Relaxed crystal structures

ScNb2B6 (P6/mmm), relaxed in r2SCAN:
{"group": "P6/mmm", "cell": {"a": 5.37, "c": 3.372}, "sites": [["Sc", "1a", 0, 0, 0], ["Nb", "2c", "1/3", "2/3", 0], ["B", "6k", 0.3337, 0, 0.5]]}

TiNbB4 (P6/mmm), relaxed in r2SCAN:
{"group": "P6/mmm", "cell": {"a": 5.312, "c": 6.545}, "sites": [["Ti", "1a", 0, 0, 0], ["Ti", "2d", "1/3", "2/3", 0.5], ["Nb", "1b", 0, 0, 0.5], ["Nb", "2c", "1/3", "2/3", 0], ["B", "12n", 0.3336, 0, 0.2528]]}

TiNbB4 (Cmcm), relaxed in r2SCAN:
{"group": "Cmcm", "cell": {"a": 6.55, "b": 6.133, "c": 5.31}, "sites": [["Nb", "4c", 0, 0.1254, 0.25], ["Ti", "4c", 0, 0.6244, 0.25], ["B", "16h", 0.2532, 0.1248, 0.5833]]}
